Relaxed structures from a DFT study of the reaction O-H* + HfCl4 → O-HfCl3* + HCl (first ligand exchange) on α-cristobalite SiO2(101) with 4.9 single silanols per nm²

They can include metastable forms and reference structures, such as a clean host or a free molecule. Learned potentials proposed many of the starting structures, and made any amorphous part.

A slab (Cl4H16HfO64Si32), relaxed in r2SCAN+rVV10 with the first 40 atoms held:
117
Lattice="12.8567 0 0 -2.0524 12.6918 0 0 0 25" pbc="T T F"
H 7.08 2.814 6
H 3.353 5.987 6
H -0.375 9.16 6
H 8.755 12.333 6
H 1.73 0.184 6.474
H 10.859 3.357 6.474
H 7.132 6.53 6.474
H 3.405 9.703 6.474
O 5.86 1.102 7.332
O 2.133 4.275 7.332
O 11.262 7.448 7.332
O 7.535 10.621 7.332
Si 6.589 2.542 7.355
Si 2.862 5.715 7.355
Si -0.866 8.888 7.355
Si 8.264 12.061 7.355
Si 2.254 0.295 7.843
O 9.267 0.518 7.774
Si 11.383 3.467 7.843
O 5.539 3.691 7.774
Si 7.656 6.64 7.843
O 1.812 6.864 7.774
Si 3.929 9.813 7.843
O 10.941 10.037 7.774
O 0 2.816 7.898
O 9.129 5.989 7.898
O 5.402 9.162 7.898
O 1.675 12.335 7.898
Si 5.232 0.017 8.345
O 2.383 1.84 8.29
Si 1.505 3.19 8.345
O 11.512 5.013 8.29
Si 10.634 6.363 8.345
O 7.785 8.186 8.29
Si 6.907 9.536 8.345
O 4.058 11.358 8.29
O 7.806 2.577 8.414
O 4.078 5.75 8.414
O 0.351 8.923 8.414
O 9.481 12.096 8.414
Si 9.103 1.716 8.861
O 10.407 2.671 8.865
Si 5.378 4.893 8.857
O 6.682 5.846 8.863
Si 1.653 8.066 8.852
O 2.952 9.025 8.862
Si 10.78 11.238 8.85
O -0.775 12.193 8.864
O 5.218 0.677 9.818
O 1.501 3.825 9.825
O 10.648 6.989 9.831
O 6.965 10.208 9.804
O 10.591 10.652 10.345
O 8.905 1.138 10.364
O 5.186 4.345 10.365
O 1.478 7.502 10.355
O 5.524 8.468 11.12
Si 6.283 9.895 11.221
O 1.679 11.737 11.233
Si 4.557 0.443 11.267
O 0.044 2.188 11.282
Si 0.836 3.603 11.275
O 9.25 5.294 11.279
Si 9.997 6.733 11.282
O -0.157 4.831 11.612
O 8.96 7.928 11.615
O 5.217 11.058 11.563
O 3.59 1.661 11.667
Si 9.371 1.302 11.912
Si 5.666 4.551 11.902
Si 1.959 7.738 11.886
Si 11.041 10.866 11.884
O 10.854 0.717 12.143
O 7.133 3.931 12.13
O 3.44 7.159 12.135
O 2.063 9.322 12.216
O -0.344 10.253 12.164
O 5.754 0.356 12.346
O 9.456 2.856 12.33
O 5.798 6.114 12.293
Si 4.997 7.509 12.327
Si 1.198 10.664 12.339
O -1.678 12.43 12.253
Si 12.396 1.119 12.401
O 2.008 3.635 12.382
Si 8.681 4.27 12.412
O 11.162 6.806 12.401
O 7.422 9.934 12.362
Si 8.733 9.067 12.747
Si 4.997 12.18 12.701
O 8.337 0.444 12.838
Si 3.33 2.805 12.799
Si -0.364 5.96 12.763
O 0.91 6.956 12.831
O 9.998 10.071 12.828
O 4.608 3.793 12.856
O 5.284 8.333 13.708
O 1.486 11.382 13.813
O -0.247 1.749 13.88
O 8.89 4.963 13.869
H 4.852 10.316 13.978
H 6.156 8.217 14.115
O 4.623 11.268 14.069
H 0.651 1.748 14.236
O 2.929 2.163 14.227
O -0.707 5.282 14.196
O 8.354 8.381 14.17
H 9.764 4.865 14.267
H 8.771 7.547 14.408
H 0.707 11.576 14.359
H -0.128 4.6 14.545
H 3.647 1.795 14.772
Cl 5.632 1.098 15.314
Cl 2.812 9.106 15.467
Hf 3.059 11.45 15.73
Cl 0.953 11.943 16.693
Cl 4.447 11.299 17.569

A slab (Cl4H16HfO64Si32), relaxed in r2SCAN+rVV10 with the first 40 atoms held:
117
Lattice="12.8567 0 0 -2.0524 12.6918 0 0 0 25" pbc="T T F"
H 7.08 2.814 6
H 3.353 5.987 6
H -0.375 9.16 6
H 8.755 12.333 6
H 1.73 0.184 6.474
H 10.859 3.357 6.474
H 7.132 6.53 6.474
H 3.405 9.703 6.474
O 5.86 1.102 7.332
O 2.133 4.275 7.332
O 11.262 7.448 7.332
O 7.535 10.621 7.332
Si 6.589 2.542 7.355
Si 2.862 5.715 7.355
Si -0.866 8.888 7.355
Si 8.264 12.061 7.355
Si 2.254 0.295 7.843
O 9.267 0.518 7.774
Si 11.383 3.467 7.843
O 5.539 3.691 7.774
Si 7.656 6.64 7.843
O 1.812 6.864 7.774
Si 3.929 9.813 7.843
O 10.941 10.037 7.774
O 0 2.816 7.898
O 9.129 5.989 7.898
O 5.402 9.162 7.898
O 1.675 12.335 7.898
Si 5.232 0.017 8.345
O 2.383 1.84 8.29
Si 1.505 3.19 8.345
O 11.512 5.013 8.29
Si 10.634 6.363 8.345
O 7.785 8.186 8.29
Si 6.907 9.536 8.345
O 4.058 11.358 8.29
O 7.806 2.577 8.414
O 4.078 5.75 8.414
O 0.351 8.923 8.414
O 9.481 12.096 8.414
Si 1.644 8.064 8.848
Si 10.778 11.237 8.849
Si 9.107 1.72 8.854
O 10.409 2.675 8.865
Si 5.378 4.896 8.858
O 6.683 5.847 8.863
O 2.953 9.014 8.867
O -0.774 12.19 8.864
O 5.234 0.624 9.844
O 1.543 3.828 9.823
O 10.658 7.004 9.823
O 6.974 10.16 9.828
O 1.399 7.486 10.335
O 10.556 10.659 10.337
O 8.925 1.156 10.36
O 5.191 4.374 10.378
O 0.133 2.111 11.216
O 9.256 5.297 11.232
O 5.521 8.466 11.209
Si 4.603 0.367 11.307
Si 0.887 3.543 11.264
Si 10.014 6.731 11.272
Si 6.33 9.87 11.269
O 1.748 11.655 11.304
O -0.158 4.724 11.612
O 8.979 7.913 11.635
O 5.289 11.067 11.593
O 3.626 1.589 11.69
Si 9.432 1.345 11.89
Si 5.673 4.556 11.917
Si 1.912 7.642 11.857
Si 11.074 10.831 11.86
O 3.394 7.013 11.984
O -0.32 10.168 12.017
O 10.908 0.742 12.105
O 7.151 3.951 12.122
O 9.506 2.899 12.312
Si 4.9 7.474 12.324
O 2.048 9.192 12.296
O -1.629 12.39 12.259
O 5.807 0.34 12.392
Si 12.462 1.084 12.363
O 2.044 3.569 12.39
Si 8.7 4.296 12.386
O 5.757 6.109 12.381
O 11.189 6.746 12.381
O 7.453 9.87 12.421
Si 1.199 10.569 12.379
Si 5.096 12.214 12.705
O 8.401 0.516 12.833
Si 3.374 2.746 12.8
Si -0.376 5.853 12.755
O 0.916 6.828 12.836
Si 8.797 9.033 12.8
O 10.034 10.073 12.827
O 4.643 3.744 12.858
O 4.985 8.363 13.7
O -0.179 1.78 13.819
O 8.891 5.011 13.836
O 1.372 11.248 13.841
H 4.946 10.387 13.989
O 4.912 11.357 14.132
H 0.7 1.688 14.211
H 9.785 5.008 14.203
O -0.735 5.144 14.173
O 3.014 2.12 14.252
H -0.383 4.261 14.333
H 8.52 7.393 14.288
O 8.658 8.345 14.251
H 4.601 8.028 14.516
H 1.629 10.689 14.582
H 3.695 1.62 14.716
Cl 6.096 1.251 15.473
Cl 3.302 9.866 16.183
Hf 4.636 11.836 16.343
Cl 6.901 11.46 16.573
Cl 4.061 12.296 18.543

A slab (Cl4H16HfO64Si32), relaxed in r2SCAN+rVV10 with the first 40 atoms held:
117
Lattice="12.8567 0 0 -2.0524 12.6918 0 0 0 25" pbc="T T F"
H 7.08 2.814 6
H 3.353 5.987 6
H -0.375 9.16 6
H 8.755 12.333 6
H 1.73 0.184 6.474
H 10.859 3.357 6.474
H 7.132 6.53 6.474
H 3.405 9.703 6.474
O 5.86 1.102 7.332
O 2.133 4.275 7.332
O 11.262 7.448 7.332
O 7.535 10.621 7.332
Si 6.589 2.542 7.355
Si 2.862 5.715 7.355
Si -0.866 8.888 7.355
Si 8.264 12.061 7.355
Si 2.254 0.294 7.843
O 9.266 0.518 7.774
Si 11.383 3.467 7.843
O 5.539 3.691 7.774
Si 7.656 6.64 7.843
O 1.812 6.864 7.774
Si 3.929 9.813 7.843
O 10.942 10.037 7.774
O 0 2.816 7.898
O 9.129 5.989 7.898
O 5.402 9.162 7.898
O 1.675 12.335 7.898
Si 5.232 0.017 8.345
O 2.383 1.84 8.29
Si 1.505 3.19 8.345
O 11.512 5.013 8.29
Si 10.634 6.363 8.345
O 7.785 8.186 8.29
Si 6.907 9.536 8.345
O 4.058 11.358 8.29
O 7.806 2.577 8.414
O 4.078 5.75 8.414
O 0.351 8.923 8.414
O 9.48 12.096 8.414
Si 1.655 8.067 8.849
Si 9.103 1.716 8.863
O 10.407 2.671 8.867
Si 5.375 4.893 8.853
O 6.683 5.841 8.864
O 2.952 9.028 8.862
Si 10.779 11.238 8.85
O -0.775 12.193 8.864
O 5.232 0.683 9.815
O 1.493 3.816 9.831
O 10.654 6.964 9.843
O 6.98 10.209 9.803
O 10.596 10.643 10.343
O 8.898 1.149 10.369
O 5.141 4.344 10.353
O 1.498 7.504 10.352
O 5.592 8.43 11.116
Si 6.318 9.873 11.223
O 1.681 11.738 11.204
Si 4.573 0.434 11.26
O 0.059 2.196 11.331
Si 0.854 3.609 11.298
O 9.265 5.284 11.324
Si 10.031 6.712 11.31
O 8.998 7.914 11.637
O 5.228 11.013 11.57
O 3.61 1.649 11.676
O -0.121 4.845 11.65
Si 9.374 1.28 11.916
Si 5.674 4.518 11.873
Si 2.006 7.752 11.871
Si 11.064 10.859 11.877
O 7.136 3.858 12
O 10.861 0.694 12.113
O 3.485 7.161 12.113
O -0.318 10.244 12.143
O 2.115 9.338 12.192
O -1.658 12.424 12.237
O 5.767 0.321 12.34
O 5.834 6.073 12.29
Si 5.047 7.477 12.32
Si 1.222 10.661 12.315
Si 12.395 1.1 12.415
O 9.443 2.823 12.387
O 2.047 3.636 12.385
Si 8.655 4.233 12.399
O 11.196 6.782 12.427
O 7.458 9.926 12.363
Si 5.007 12.142 12.699
O 8.349 0.404 12.837
Si 3.356 2.793 12.806
Si -0.304 5.982 12.799
O 0.961 6.995 12.83
Si 8.768 9.062 12.757
O 10.034 10.065 12.835
O 4.646 3.767 12.864
O 5.328 8.294 13.707
O 8.777 4.962 13.847
O 1.511 11.372 13.795
O 12.544 1.666 13.919
H 4.864 10.283 13.979
H 6.209 8.196 14.101
O 4.63 11.234 14.07
O 2.96 2.155 14.238
O 8.386 8.386 14.186
H 0.573 1.805 14.274
O -0.527 5.347 14.267
H 0.732 11.693 14.275
H 8.834 7.573 14.438
H 9.014 4.426 14.607
H 3.681 1.792 14.782
H 0.24 5.152 14.806
Cl 5.659 1.06 15.317
Cl 2.805 9.066 15.436
Hf 3.051 11.41 15.712
Cl 0.956 11.939 16.674
Cl 4.432 11.239 17.558
